Relaxed surfaces of ErHg3 (P63/mmc)

Miller indices refer to the conventional cell with roughly a = 6.6 Å, c = 4.9 Å. A slab's termination, or an adsorbate's site, needn't be the most stable one. Unless it was free, the lattice is the bulk crystal's, which may come from another functional.

A (10-10) slab (6 Er and 18 Hg atoms), relaxed in r2SCAN:
24
Lattice="4.9155 0 0 0 6.5474 0 0 0 30.3981" pbc="T T F"
Hg 3.687 1.73 7.658
Hg 3.687 4.817 7.658
Hg 1.229 0 8.257
Er 1.229 3.274 8.74
Er 3.687 0 10.209
Hg 3.687 3.274 10.629
Hg 1.229 1.521 11.397
Hg 1.229 5.027 11.397
Hg 3.687 1.541 13.279
Hg 3.687 5.007 13.279
Hg 1.229 3.274 14.08
Er 1.229 0 14.442
Er 3.687 3.274 15.956
Hg 3.687 0 16.318
Hg 1.229 1.733 17.119
Hg 1.229 4.814 17.119
Hg 3.687 1.753 19.001
Hg 3.687 4.794 19.001
Hg 1.229 0 19.769
Er 1.229 3.274 20.19
Er 3.687 0 21.658
Hg 3.687 3.274 22.141
Hg 1.229 1.544 22.74
Hg 1.229 5.004 22.74

A (11-20) slab (8 Er and 24 Hg atoms), relaxed in r2SCAN:
32
Lattice="4.9155 0 0 0 11.3404 0 0 0 28.3705" pbc="T T F"
Hg 1.229 4.814 7.818
Hg 3.687 6.526 7.818
Hg 1.229 2.064 9.127
Hg 3.687 9.276 9.127
Er 3.687 3.889 9.53
Er 1.229 7.452 9.53
Hg 3.687 0.928 10.515
Hg 1.229 10.412 10.515
Hg 1.229 4.719 11.172
Hg 3.687 6.621 11.172
Er 1.229 1.79 12.281
Er 3.687 9.551 12.281
Hg 3.687 3.736 12.737
Hg 1.229 7.604 12.737
Hg 3.687 0.946 14.007
Hg 1.229 10.394 14.007
Hg 1.229 4.724 14.364
Hg 3.687 6.616 14.364
Hg 1.229 1.934 15.634
Hg 3.687 9.406 15.634
Er 3.687 3.88 16.089
Er 1.229 7.46 16.089
Hg 3.687 0.951 17.199
Hg 1.229 10.389 17.199
Hg 1.229 4.742 17.856
Hg 3.687 6.598 17.856
Er 1.229 1.781 18.84
Er 3.687 9.559 18.84
Hg 3.687 3.606 19.244
Hg 1.229 7.734 19.244
Hg 3.687 0.856 20.552
Hg 1.229 10.484 20.552

A (21-30) slab (10 Er and 30 Hg atoms), relaxed in r2SCAN:
40
Lattice="4.9155 0 0 0 17.3227 0 0 0 27.4207" pbc="T T F"
Hg 3.687 12.273 7.924
Hg 1.229 10.565 8.129
Hg 3.687 15.249 8.706
Er 1.229 13.544 9.412
Hg 3.687 1.222 9.754
Hg 1.229 16.727 9.782
Er 3.687 9.916 9.942
Hg 1.229 8.069 10.066
Hg 3.687 4.22 10.831
Er 1.229 2.334 11.25
Hg 3.687 12.932 11.212
Hg 1.229 11.066 11.373
Er 3.687 16.131 11.629
Hg 3.687 7.32 11.705
Hg 1.229 5.482 12.033
Hg 1.229 14.343 12.437
Hg 3.687 1.829 13.089
Hg 3.687 10.299 13.13
Hg 1.229 17.225 13.182
Er 1.229 8.435 13.313
Er 3.687 5.175 14.108
Hg 3.687 13.709 14.238
Hg 1.229 3.311 14.291
Hg 1.229 11.781 14.331
Hg 3.687 16.591 14.984
Hg 3.687 8.129 15.387
Hg 1.229 6.291 15.716
Er 1.229 14.803 15.791
Hg 3.687 2.545 16.048
Hg 1.229 0.678 16.209
Er 3.687 11.277 16.171
Hg 1.229 9.391 16.59
Hg 3.687 5.542 17.354
Er 1.229 3.695 17.479
Hg 3.687 14.206 17.639
Hg 1.229 12.389 17.666
Er 3.687 0.067 18.008
Hg 1.229 15.684 18.715
Hg 3.687 3.046 19.292
Hg 1.229 1.337 19.497

A (20-21) slab (10 Er and 30 Hg atoms), relaxed in r2SCAN:
40
Lattice="6.5474 0 0 3.2737 11.349 0 0 0 25.515" pbc="T T F"
Hg 6.547 4.209 7.404
Hg 3.274 1.209 7.464
Hg 4.912 9.968 7.596
Hg 8.182 9.968 7.596
Hg 4.869 6.86 7.948
Hg 8.225 6.86 7.948
Er 3.274 4.191 7.958
Er 6.547 1.304 8.158
Hg 6.547 8.647 10.001
Er 3.274 8.659 9.992
Hg 1.604 2.917 10.159
Hg 4.943 2.917 10.159
Er 6.547 5.587 10.326
Hg 4.956 11.268 10.508
Hg 8.139 11.268 10.508
Hg 3.274 5.586 10.647
Er 6.547 1.493 12.642
Hg 3.274 1.611 12.634
Hg 4.984 7.212 12.55
Hg 8.111 7.212 12.55
Hg 3.274 9.755 12.881
Er 6.547 9.874 12.873
Hg 1.564 4.154 12.964
Hg 4.984 4.154 12.964
Hg 3.274 5.78 14.868
Hg 1.592 0.098 15.007
Hg 4.956 0.098 15.007
Er 6.547 5.78 15.189
Hg 4.943 8.449 15.356
Hg 8.151 8.449 15.356
Er 3.274 2.707 15.523
Hg 6.547 2.719 15.514
Er 6.547 10.062 17.357
Hg 1.678 4.507 17.567
Hg 4.869 4.507 17.567
Er 3.274 7.176 17.557
Hg 1.635 1.398 17.919
Hg 4.912 1.398 17.919
Hg 6.547 7.158 18.111
Hg 3.274 10.157 18.051
